Relaxed structures from a DFT study of these cases:
- HfCl4 adsorbed on a full inhibitor layer of butylphosphonic acid (bound by BuPO3H2 → PC4H10O3* + H*; 3.8 per nm²) on bare C54-TiSi2(001)
- the reaction [C4H9O3P]H* + HfCl4 → [C4H9O3P]HfCl3* + HCl at a full inhibitor layer of butylphosphonic acid (bound by BuPO3H2 → PC4H10O3* + H*; 3.8 per nm²) on bare C54-TiSi2(001)
- HfCl4 adsorbed on a full inhibitor layer of butylphosphonic acid (bound by BuPO3H2 → PC4H10O3* + H*; 3.8 per nm²), less one molecule per cell, on bare C54-TiSi2(001)
- the reaction HfCl4 → HfCl3* + Cl* at a full inhibitor layer of butylphosphonic acid (bound by BuPO3H2 → PC4H10O3* + H*; 3.8 per nm²), less one molecule per cell, on bare C54-TiSi2(001)

They can include metastable forms and reference structures, such as a clean host or a free molecule. Learned potentials proposed many of the starting structures, and made any amorphous part.

A slab (C24Cl4H66HfO18P6Si64Ti32), relaxed in r2SCAN+rVV10 with the first 48 atoms held:
215
Lattice="12.5473 0 0 -1.763 12.492 0 0 0 27.5" pbc="T T F"
Si 4.962 0.254 6
Ti 2.242 0.781 6
Si 12.07 1.307 6
Si 9.447 1.816 6
Ti 6.727 2.342 6
Si 4.008 2.869 6
Si 1.384 3.377 6
Ti 11.212 3.904 6
Si 8.493 4.43 6
Si 5.869 4.939 6
Ti 3.15 5.465 6
Si 0.43 5.992 6
Si 10.354 6.5 6
Ti 7.634 7.027 6
Si 4.915 7.553 6
Si 2.292 8.062 6
Ti -0.428 8.588 6
Si 9.4 9.115 6
Si 6.776 9.623 6
Ti 4.057 10.15 6
Si 1.338 10.676 6
Si -1.286 11.184 6
Ti 8.542 11.711 6
Si 5.822 12.238 6
Ti 0 0 8.127
Si 9.828 0.527 8.127
Si 7.204 1.035 8.127
Ti 4.485 1.562 8.127
Si 1.765 2.088 8.127
Si 11.689 2.596 8.127
Ti 8.97 3.123 8.127
Si 6.25 3.65 8.127
Si 3.627 4.158 8.127
Ti 0.907 4.684 8.127
Si 10.735 5.211 8.127
Si 8.112 5.719 8.127
Ti 5.392 6.246 8.127
Si 2.673 6.773 8.127
Si 0.049 7.281 8.127
Ti 9.877 7.808 8.127
Si 7.158 8.334 8.127
Si 4.534 8.842 8.127
Ti 1.815 9.369 8.127
Si -0.905 9.896 8.127
Si 9.019 10.404 8.127
Ti 6.299 10.931 8.127
Si 3.58 11.457 8.127
Si 0.956 11.965 8.127
Si 8.166 2.026 10.207
Si 5.248 2.713 10.237
Ti 2.682 3.124 10.233
Si 9.873 4.237 10.211
Si 8.921 6.807 10.235
Si 6.29 7.313 10.246
Ti 3.61 7.782 10.235
Si 9.932 11.352 10.231
Si 0.93 1.023 10.293
Ti 10.756 1.54 10.347
Si 0.009 3.615 10.266
Si 4.448 5.235 10.288
Si 1.841 5.673 10.329
Ti -0.86 6.239 10.254
Si 0.903 8.256 10.275
Si 10.818 8.832 10.262
Ti 8.055 9.41 10.319
Si 5.335 9.917 10.257
Si 2.738 10.386 10.296
Ti 0.061 10.896 10.304
Si 7.245 11.942 10.308
Si 3.569 0.552 10.355
Ti 7.177 4.652 10.413
Ti 4.497 12.49 10.387
Si 6.671 2.201 12.024
H 3.985 12.058 12.148
Si 10.295 3.149 12.237
Si -0.329 4.838 12.299
Si 6.697 6.216 12.33
Si 4.066 6.47 12.336
Si 8.628 8.014 12.284
Si 2.956 9.03 12.313
Si 9.591 12.453 12.269
Si 2.894 1.848 12.372
Si 2.154 4.309 12.436
Ti 9.576 5.618 12.394
Si 11.246 7.536 12.372
Si 0.518 9.413 12.366
Si 5.578 11.322 12.378
Si -0.476 12.306 12.406
Ti 5.752 8.657 12.451
Ti 10.441 10.043 12.546
Ti 2.086 11.632 12.507
Ti 8.853 0.923 12.619
Ti 0.308 2.287 12.585
Ti 4.781 3.959 12.571
Ti 1.397 6.929 12.619
Si 7.84 10.719 12.713
Si 8.113 3.788 13.129
H 4.155 9.707 13.12
H 4.033 2.181 13.358
H 10.732 6.591 13.634
H 5.689 12.471 13.587
H 8.877 5.115 13.96
O 2.511 12.062 14.322
O 9.729 1.23 14.381
O 12.148 2.035 14.4
O 6.038 8.646 14.435
O 5.115 4.085 14.533
O 10.469 9.516 14.5
O 7.736 10.534 14.494
O 1.486 6.894 14.594
O 7.546 3.454 14.701
H 9.215 8.657 14.983
H 3.774 5.433 15.086
H 7.26 6.112 15.216
P 7.168 9.277 15.217
P 10.91 1.687 15.258
O 8.362 8.264 15.342
O 0.226 9.684 15.342
P 6.31 4.009 15.495
H 10.431 3.994 15.544
H 7.704 0.298 15.606
O 3.286 8.385 15.641
H 1.788 0.165 15.751
P 2.44 7.093 15.763
P -1.268 9.857 15.776
O 3.456 5.906 15.879
H 2.913 9.301 15.917
H 0.998 10.117 15.859
P 2.359 12.077 15.866
C 6.706 5.66 16.045
H 5.767 6.214 16.124
H 2.818 1.513 16.247
C 10.464 3.131 16.219
H 10.095 12.27 16.178
O 11.225 0.604 16.294
O 10.956 11.201 16.328
C 2.635 0.44 16.381
O 2.31 10.633 16.364
O 5.273 0.4 16.477
H 9.451 2.973 16.597
O 6.091 3.067 16.652
H -1.062 7.682 16.703
Cl 8.152 0.507 16.808
H 5.812 10.354 16.83
C 6.62 9.617 16.874
H -0.095 3.511 16.992
C 10.987 8.601 17.025
H 9.923 8.373 17.076
H 6.155 8.677 17.196
H 0.92 6.164 17.254
H 8.169 6.622 17.277
C 1.575 7.04 17.314
H 0.935 7.923 17.333
C 11.439 3.341 17.379
C 7.503 5.757 17.352
H 8.293 10.877 17.432
H 8.151 4.884 17.48
H 11.06 5.431 17.802
C 7.73 10.031 17.84
C 2.359 0.097 17.853
H 8.436 9.201 17.936
H 0.33 11.534 17.919
H 0.321 0.737 17.975
H 11.487 2.417 17.957
Hf 5.914 1.555 18.058
H 3.927 8.507 18.134
C 11.041 4.465 18.325
H -0.023 9.441 18.313
H 3.271 0.206 18.445
H 1.485 1.987 18.385
H 5.907 6.732 18.407
C -1.061 9.091 18.387
C 1.26 0.922 18.498
H 3.157 6.163 18.513
H 10.007 4.308 18.645
C 6.612 5.908 18.58
C 2.446 6.993 18.578
H 6.003 5.008 18.708
H 10.906 9.973 18.674
H 2.466 9.136 18.845
C 3.171 8.298 18.897
Cl 4.139 2.775 19.007
H -0.583 7.148 19.15
C 7.205 10.38 19.226
H 6.477 11.19 19.152
Cl 7.777 2.448 19.284
H 0.446 4.657 19.272
H 1.778 6.755 19.413
C -0.599 4.487 19.548
C 11.403 8.029 19.471
Cl 3.969 12.121 19.463
H 10.363 7.697 19.579
H 6.661 9.519 19.631
H 7.982 7.112 19.75
C 7.419 6.178 19.84
H 8.889 11.631 19.769
C 1.112 0.581 19.975
H 8.13 5.37 20.026
H 11.905 3.526 20.066
H -0.866 12.009 20.109
C 8.331 10.779 20.169
H 11.656 5.259 20.261
H 4.562 7.456 20.335
C 3.822 8.259 20.272
H 9.038 9.956 20.312
H 0.299 1.142 20.44
H 2.032 0.805 20.521
H 4.32 9.203 20.496
H 6.777 6.261 20.719
H 0.44 8.836 20.707
C -0.604 8.527 20.803
H 3.078 8.08 21.052
H 7.946 11.064 21.148
H -1.169 9.392 21.16
H -0.656 7.755 21.572

A slab (C24Cl3H65HfO18P6Si64Ti32), relaxed in r2SCAN+rVV10 with the first 48 atoms held:
213
Lattice="12.5473 0 0 -1.763 12.492 0 0 0 27.5" pbc="T T F"
Si 4.962 0.254 6
Ti 2.242 0.781 6
Si 12.07 1.307 6
Si 9.447 1.816 6
Ti 6.727 2.342 6
Si 4.008 2.869 6
Si 1.384 3.377 6
Ti 11.212 3.904 6
Si 8.493 4.43 6
Si 5.869 4.939 6
Ti 3.15 5.465 6
Si 0.43 5.992 6
Si 10.354 6.5 6
Ti 7.634 7.027 6
Si 4.915 7.553 6
Si 2.292 8.062 6
Ti -0.428 8.588 6
Si 9.4 9.115 6
Si 6.776 9.623 6
Ti 4.057 10.15 6
Si 1.338 10.676 6
Si -1.286 11.184 6
Ti 8.542 11.711 6
Si 5.822 12.238 6
Ti 0 0 8.127
Si 9.828 0.527 8.127
Si 7.204 1.035 8.127
Ti 4.485 1.562 8.127
Si 1.765 2.088 8.127
Si 11.689 2.596 8.127
Ti 8.97 3.123 8.127
Si 6.25 3.65 8.127
Si 3.627 4.158 8.127
Ti 0.907 4.684 8.127
Si 10.735 5.211 8.127
Si 8.112 5.719 8.127
Ti 5.392 6.246 8.127
Si 2.673 6.773 8.127
Si 0.049 7.281 8.127
Ti 9.877 7.808 8.127
Si 7.158 8.334 8.127
Si 4.534 8.842 8.127
Ti 1.815 9.369 8.127
Si -0.905 9.896 8.127
Si 9.019 10.404 8.127
Ti 6.299 10.931 8.127
Si 3.58 11.457 8.127
Si 0.956 11.965 8.127
Si 8.166 2.031 10.219
Si 5.252 2.711 10.243
Ti 2.685 3.122 10.235
Si 9.872 4.243 10.218
Si 8.915 6.819 10.247
Ti 3.613 7.779 10.222
Si 9.928 11.359 10.23
Si 3.569 0.55 10.34
Si 0.924 1.019 10.297
Si 0.002 3.609 10.263
Si 4.445 5.24 10.293
Si 1.84 5.671 10.32
Ti -0.862 6.244 10.261
Si 6.3 7.304 10.26
Si 0.903 8.257 10.268
Si 10.81 8.842 10.263
Ti 8.053 9.411 10.316
Si 5.337 9.905 10.255
Si 2.749 10.366 10.293
Ti 0.065 10.895 10.301
Si 7.238 11.953 10.318
Ti 10.752 1.546 10.35
Ti 7.171 4.663 10.407
Ti 4.495 12.484 10.368
Si 6.691 2.223 12.043
H 4.007 12.092 12.103
Si 10.234 3.152 12.258
Si -0.358 4.812 12.291
Si 4.032 6.49 12.349
Si 8.62 8.031 12.305
Si 2.96 8.979 12.317
Si 9.601 12.466 12.267
Si 2.878 1.817 12.362
Si 2.123 4.3 12.428
Ti 9.582 5.63 12.403
Si 6.665 6.206 12.363
Si 11.23 7.564 12.375
Si 0.525 9.419 12.358
Si 5.577 11.33 12.368
Si -0.454 12.292 12.416
Ti 4.754 3.949 12.547
Ti 5.757 8.663 12.467
Ti 2.138 11.616 12.455
Ti 0.289 2.275 12.587
Ti 1.371 6.919 12.592
Ti 10.439 10.059 12.563
Ti 8.864 0.916 12.675
Si 7.847 10.724 12.662
H 4.148 9.658 13.125
Si 8.017 3.917 13.152
H 4.033 2.129 13.331
H 5.666 12.46 13.545
H 10.732 6.607 13.637
H 8.869 5.196 13.979
O 2.88 11.853 14.226
O 12.106 2.013 14.398
O 7.778 10.567 14.428
O 9.675 1.197 14.463
O 4.954 4.029 14.54
O 6.055 8.698 14.464
O 1.349 6.862 14.569
O 10.459 9.676 14.554
O 7.45 3.664 14.74
H 3.627 5.284 15.127
H 9.174 8.73 15.182
P 7.145 9.405 15.239
P 10.877 1.702 15.283
O 0.271 9.664 15.251
H 10.413 4.012 15.396
H 2.297 0.377 15.471
P 6.115 3.859 15.523
H 3.578 1.584 15.637
O 8.316 8.398 15.559
O 3.261 8.175 15.657
P -1.153 10.14 15.696
H 1.084 10.085 15.725
H 6.122 6.194 15.823
P 2.29 6.965 15.753
P 2.69 11.913 15.754
O 3.177 5.686 15.899
H 2.931 9.103 15.896
C 3.185 0.646 16.048
O -1.199 11.611 15.974
C 10.415 3.204 16.137
H 10.256 12.478 16.166
O 2.338 10.535 16.303
O 11.245 0.665 16.362
O 5.949 2.639 16.408
H 9.383 3.077 16.47
C 6.2 5.339 16.507
O 3.962 12.447 16.458
H 5.912 10.908 16.556
H 8.301 5.688 16.815
C 6.5 10.013 16.786
H -0.208 3.747 16.97
H 11.237 8.152 16.983
H 1.003 1.853 17.135
H 5.281 5.322 17.103
H 5.784 9.257 17.13
H 0.584 6.294 17.204
C 11.022 9.208 17.182
C 11.323 3.534 17.322
C 1.397 7.023 17.29
H 0.937 8.014 17.322
C 7.414 5.476 17.419
H 9.957 9.281 17.394
C 2.812 0.798 17.513
H 2.379 2.898 17.467
H 10.786 5.613 17.516
H 8.176 11.146 17.535
C 1.883 1.968 17.773
C 7.574 10.283 17.84
Hf 6.103 1.279 17.949
H 6.884 7.495 17.89
H 8.239 9.417 17.881
H 0.595 12.362 17.87
H 11.397 2.655 17.968
H 7.592 4.535 17.951
C 10.793 4.706 18.135
H 4.149 7.633 18.057
H 0.337 9.879 18.091
H 3.693 0.929 18.162
Cl 8.415 1.339 18.218
H 9.749 4.508 18.386
C 7.18 6.591 18.433
C -0.716 9.737 18.371
H 2.638 5.757 18.529
C 2.233 6.774 18.552
H -1.085 10.734 18.631
H 9.247 7.186 18.695
H 2.986 8.798 18.656
C 3.358 7.775 18.8
H 6.327 6.315 19.06
C 1.48 2.038 19.237
H 0.09 5.091 19.222
C 7.022 10.498 19.241
H 6.247 11.263 19.23
Cl 5.189 3.033 19.297
C 8.386 6.899 19.304
H -0.492 7.812 19.294
H 0.855 2.904 19.445
C 11.574 4.936 19.419
H 1.545 6.81 19.403
H 0.918 1.145 19.524
C -0.785 8.825 19.589
H 6.533 9.575 19.574
Cl 3.785 12.104 19.571
H 2.362 2.1 19.878
H 8.681 6.033 19.901
H 10.724 8.747 19.928
H 8.579 11.84 19.908
H 11.202 5.805 19.964
H 8.174 7.718 19.995
H 11.491 4.071 20.08
C 3.93 7.624 20.202
C 8.121 10.896 20.214
H 8.912 10.141 20.253
H 4.298 6.609 20.37
H 4.755 8.317 20.373
H 1.144 9.396 20.396
C 0.104 9.315 20.722
H 3.167 7.827 20.957
H -0.206 10.305 21.063
H 7.733 11.025 21.225
H 0.071 8.641 21.58

A slab (C20Cl4H55HfO15P5Si64Ti32), relaxed in r2SCAN+rVV10 with the first 48 atoms held:
196
Lattice="12.5473 0 0 -1.763 12.492 0 0 0 27.5" pbc="T T F"
Si 4.962 0.254 6
Ti 2.242 0.781 6
Si 12.07 1.307 6
Si 9.447 1.816 6
Ti 6.727 2.342 6
Si 4.008 2.869 6
Si 1.384 3.377 6
Ti 11.212 3.904 6
Si 8.493 4.43 6
Si 5.869 4.939 6
Ti 3.15 5.465 6
Si 0.43 5.992 6
Si 10.354 6.5 6
Ti 7.634 7.027 6
Si 4.915 7.553 6
Si 2.292 8.062 6
Ti -0.428 8.588 6
Si 9.4 9.115 6
Si 6.776 9.623 6
Ti 4.057 10.15 6
Si 1.338 10.676 6
Si -1.286 11.184 6
Ti 8.542 11.711 6
Si 5.822 12.238 6
Ti 0 0 8.127
Si 9.828 0.527 8.127
Si 7.204 1.035 8.127
Ti 4.485 1.562 8.127
Si 1.765 2.088 8.127
Si 11.689 2.596 8.127
Ti 8.97 3.123 8.127
Si 6.25 3.65 8.127
Si 3.627 4.158 8.127
Ti 0.907 4.684 8.127
Si 10.735 5.211 8.127
Si 8.112 5.719 8.127
Ti 5.392 6.246 8.127
Si 2.673 6.773 8.127
Si 0.049 7.281 8.127
Ti 9.877 7.808 8.127
Si 7.158 8.334 8.127
Si 4.534 8.842 8.127
Ti 1.815 9.369 8.127
Si -0.905 9.896 8.127
Si 9.019 10.404 8.127
Ti 6.299 10.931 8.127
Si 3.58 11.457 8.127
Si 0.956 11.965 8.127
Si 8.18 2.003 10.228
Si 5.249 2.698 10.247
Ti 2.681 3.129 10.232
Si 9.869 4.24 10.233
Ti 8.069 9.379 10.212
Si 9.916 11.371 10.204
Si 0.909 1.04 10.276
Ti 10.761 1.56 10.325
Si -0.013 3.632 10.27
Si 4.458 5.231 10.27
Si 1.83 5.678 10.322
Ti -0.879 6.254 10.27
Si 8.906 6.832 10.283
Si 6.3 7.314 10.273
Ti 3.601 7.793 10.253
Si 0.911 8.253 10.255
Si 10.811 8.847 10.257
Si 5.33 9.911 10.286
Si 2.737 10.395 10.27
Ti 0.053 10.902 10.308
Si 7.242 11.93 10.347
Ti 6.266 0.003 10.387
Si 3.574 0.541 10.352
Ti 7.176 4.66 10.422
Si 6.7 2.193 12.034
Si 11.337 0.008 12.218
H 3.922 12.195 12.18
Si 10.217 3.114 12.27
Si -0.365 4.845 12.316
Si 4.079 6.44 12.318
Si 3.144 9.176 12.313
Si 0.569 9.393 12.317
Si 2.9 1.833 12.354
Si 2.123 4.303 12.426
Ti 9.534 5.603 12.434
Si 6.654 6.202 12.374
Si 11.178 7.579 12.377
Si 8.545 8.139 12.368
Si 7.75 10.571 12.416
Si -0.479 12.345 12.362
Ti 4.782 3.957 12.516
Ti 5.819 8.681 12.536
Ti 10.369 10.102 12.541
Si 5.366 11.244 12.491
Ti 2.104 11.559 12.512
Ti 0.295 2.279 12.571
Ti 1.4 6.954 12.553
Ti 8.873 0.824 12.724
Si 8.028 3.819 13.198
H 4.044 2.125 13.33
H 10.675 6.617 13.634
H 5.617 12.269 13.674
H 8.831 5.112 14.026
O 12.108 2.068 14.384
O 10.559 10.118 14.429
O 2.351 11.506 14.43
O 9.782 1.011 14.492
O 1.471 6.986 14.544
O 5.016 4.064 14.561
O 7.464 3.514 14.816
Cl 5.538 8.625 14.956
O 5.634 1.75 15.135
H 3.865 5.328 15.167
H 0.245 8.702 15.219
P 10.969 1.578 15.308
P 6.026 3.234 15.344
H 0.865 4.469 15.509
H 6.007 0.935 15.601
H 9.873 3.652 15.584
O 3.54 6.032 15.769
O 0.022 9.447 15.802
P 2.039 6.453 15.851
P 11.024 9.843 15.861
P 2.751 11.371 15.89
H 10.483 7.537 15.966
H 9.071 8.579 16.084
O 4.196 11.948 16.099
C 10.397 2.977 16.265
H 0.571 12.113 16.277
O 11.485 0.609 16.363
C 1.056 5.071 16.407
O 3.013 9.935 16.417
H 10.229 12.166 16.4
C 10.09 8.435 16.461
H 11.291 3.507 16.607
Cl 7.314 10.909 16.6
H 3.536 0.828 16.705
H 0.092 5.491 16.715
H 2.328 8.449 16.731
O 10.935 11.039 16.75
C 1.511 12.26 16.818
O 1.972 7.541 16.947
C 5.988 3.588 17.084
H 2.582 3.734 17.129
H 6.055 5.759 17.08
Hf 5.096 10.244 17.055
H 8.943 1.677 17.228
H 7.622 4.983 17.222
H 4.932 3.507 17.374
C 9.525 2.576 17.466
C 1.672 4.21 17.515
C 6.578 4.919 17.547
H 6.504 2.752 17.572
H 0.976 3.391 17.728
H 8.804 3.375 17.654
C 10.083 8.286 17.983
H -0.583 7.241 18.103
H 9.44 7.438 18.232
Cl 5.005 8.183 18.226
H 1.009 10.837 18.341
C 1.324 11.883 18.284
H 1.109 0.215 18.366
H -0.461 8.952 18.419
H 9.613 9.172 18.42
H 11.074 1.564 18.565
H 2.744 5.733 18.608
C -1.089 8.075 18.604
C 10.323 2.338 18.744
C 1.987 4.966 18.802
H 2.27 11.96 18.826
C 2.037 0.28 18.94
H 2.373 1.322 18.884
H 10.867 3.259 18.993
C 6.492 5.023 19.072
H 1.091 5.507 19.128
Cl 4.934 11.456 19.082
H 7.349 7.009 19.233
H 5.47 5.298 19.351
H 6.675 4.033 19.506
H 8.508 5.69 19.466
H 3.37 3.502 19.617
H 8.894 1.008 19.68
C 7.481 6.015 19.662
C 9.426 1.935 19.905
C 2.465 4.042 19.912
H 8.679 2.707 20.112
C 11.379 7.806 20.099
H 1.706 3.297 20.162
H 10.803 6.902 20.308
C 0.017 12.39 20.39
H -0.175 7.681 20.536
H -0.344 11.36 20.459
H 10.888 8.633 20.618
H 7.361 6.1 20.743
H 1.026 0.543 20.846
H 10 1.777 20.819
H 2.698 4.602 20.818
H 0.929 12.463 20.987

A slab (C20Cl4H55HfO15P5Si64Ti32), relaxed in r2SCAN+rVV10 with the first 48 atoms held:
196
Lattice="12.5473 0 0 -1.763 12.492 0 0 0 27.5" pbc="T T F"
Si 4.962 0.254 6
Ti 2.242 0.781 6
Si 12.07 1.307 6
Si 9.447 1.816 6
Ti 6.727 2.342 6
Si 4.008 2.869 6
Si 1.384 3.377 6
Ti 11.212 3.904 6
Si 8.493 4.43 6
Si 5.869 4.939 6
Ti 3.15 5.465 6
Si 0.43 5.992 6
Si 10.354 6.5 6
Ti 7.634 7.027 6
Si 4.915 7.553 6
Si 2.292 8.062 6
Ti -0.428 8.588 6
Si 9.4 9.115 6
Si 6.776 9.623 6
Ti 4.057 10.15 6
Si 1.338 10.676 6
Si -1.286 11.184 6
Ti 8.542 11.711 6
Si 5.822 12.238 6
Ti 0 0 8.127
Si 9.828 0.527 8.127
Si 7.204 1.035 8.127
Ti 4.485 1.562 8.127
Si 1.765 2.088 8.127
Si 11.689 2.596 8.127
Ti 8.97 3.123 8.127
Si 6.25 3.65 8.127
Si 3.627 4.158 8.127
Ti 0.907 4.684 8.127
Si 10.735 5.211 8.127
Si 8.112 5.719 8.127
Ti 5.392 6.246 8.127
Si 2.673 6.773 8.127
Si 0.049 7.281 8.127
Ti 9.877 7.808 8.127
Si 7.158 8.334 8.127
Si 4.534 8.842 8.127
Ti 1.815 9.369 8.127
Si -0.905 9.896 8.127
Si 9.019 10.404 8.127
Ti 6.299 10.931 8.127
Si 3.58 11.457 8.127
Si 0.956 11.965 8.127
Si 8.181 2.001 10.217
Si 5.252 2.699 10.241
Ti 2.682 3.121 10.23
Si 9.864 4.24 10.227
Ti 8.066 9.384 10.212
Si 9.921 11.362 10.211
Si 3.57 0.548 10.342
Si 0.912 1.038 10.283
Ti 10.759 1.551 10.325
Si -0.006 3.625 10.272
Si 4.456 5.231 10.268
Si 1.829 5.678 10.323
Ti -0.879 6.256 10.268
Si 8.896 6.845 10.277
Si 6.292 7.325 10.275
Ti 3.598 7.796 10.256
Si 0.906 8.261 10.261
Si 10.807 8.854 10.267
Si 5.329 9.909 10.288
Si 2.737 10.393 10.26
Ti 0.056 10.899 10.313
Ti 6.265 0.004 10.375
Ti 7.176 4.666 10.445
Si 7.245 11.92 10.352
Si 6.698 2.203 12.025
H 3.927 12.209 12.153
Si 9.564 12.486 12.224
Si 10.277 3.126 12.256
Si -0.351 4.847 12.314
Si 4.069 6.433 12.317
Si 3.113 9.186 12.312
Si 0.564 9.382 12.344
Si 2.901 1.833 12.361
Si 2.133 4.272 12.422
Ti 9.556 5.629 12.414
Si 6.653 6.237 12.379
Si 11.201 7.589 12.381
Si 8.536 8.146 12.374
Si 7.742 10.546 12.437
Si -0.485 12.336 12.369
Ti 4.783 3.956 12.528
Ti 5.79 8.683 12.528
Si 5.357 11.247 12.483
Ti 2.109 11.582 12.474
Ti 0.294 2.271 12.596
Ti 1.399 6.934 12.565
Ti 10.373 10.097 12.582
Ti 8.853 0.845 12.684
Si 8.124 3.789 13.151
H 4.047 2.138 13.344
H 10.687 6.635 13.635
H 5.613 12.289 13.649
H 8.872 5.125 13.988
O 12.107 2.005 14.426
O 2.397 11.703 14.368
O 9.733 1.033 14.453
O 5.167 4.112 14.482
O 1.469 6.832 14.542
O 10.572 10.006 14.482
O 7.598 3.488 14.766
H 1.822 4.111 14.901
Cl 5.2 8.706 15.042
P 10.914 1.559 15.301
O 5.712 1.884 15.327
P 6.159 3.365 15.338
H 10.259 3.819 15.571
H 4.006 6.998 15.603
O 0.154 9.368 15.594
H 6.163 1.09 15.73
P 2.005 6.097 15.747
O 1.654 4.567 15.758
O 3.566 6.143 15.816
P -1.276 10.005 15.844
P 2.683 11.724 15.86
H 3.472 1.339 15.958
H 0.935 9.739 16.055
O 4.193 12.037 16.134
H 2.321 0.033 16.181
C 10.315 2.958 16.246
O 11.326 0.521 16.35
H 10.346 12.317 16.306
H 10.503 7.861 16.372
C 3.292 0.416 16.517
H 9.285 2.714 16.52
O 2.59 10.329 16.534
O -1.164 11.369 16.46
H 6.317 6.093 16.585
H 7.881 5.309 16.739
C 10.414 8.827 16.882
H 9.351 9.088 16.885
C 6.211 3.972 17.007
Cl 6.999 10.715 17.079
H -0.394 3.525 17.249
C 6.871 5.344 17.16
H 0.234 6.706 17.168
Hf 4.685 10.292 17.244
C 1.324 6.713 17.262
H 1.635 7.761 17.319
H 5.173 3.989 17.358
C 11.116 3.283 17.505
H 6.74 3.219 17.605
H 10.615 5.372 17.713
H 2.24 2.568 17.782
H 1.158 1.199 17.945
C 3.235 0.675 18.017
H 11.149 2.395 18.141
H 7.313 7.861 18.207
C 2.087 1.631 18.333
H 9.391 4.273 18.307
C 10.474 4.437 18.271
Cl 4.372 8.165 18.262
C 10.976 8.785 18.31
H -0.481 8.901 18.292
H 4.184 1.086 18.378
H 1.364 4.946 18.507
H 2.885 5.821 18.458
C 1.8 5.951 18.503
H 8.768 6.905 18.498
C 6.937 5.768 18.623
H 1.323 12.223 18.552
H 10.794 7.792 18.738
C 7.731 7.051 18.808
H 10.526 10.83 18.791
H 5.919 5.896 19.005
H 7.389 4.962 19.214
C 10.374 9.84 19.23
H 9.29 9.691 19.281
Cl 4.345 11.428 19.271
C 10.997 4.578 19.692
H -0.466 4.699 19.708
H 1.875 7.697 19.741
C 1.942 1.919 19.82
C 1.443 6.692 19.786
H 0.358 6.824 19.844
H 7.732 7.377 19.85
H 1.097 2.584 20.013
H 2.84 2.396 20.222
H 10.559 5.441 20.199
H 10.759 3.688 20.28
H 1.775 0.998 20.383
C 10.978 9.784 20.626
H -0.487 9.937 20.592
H 3.04 5.872 20.993
C 1.952 5.968 21.023
H 1.533 4.961 21.095
H 10.799 8.813 21.094
H 10.556 10.551 21.276
H 1.69 6.506 21.935
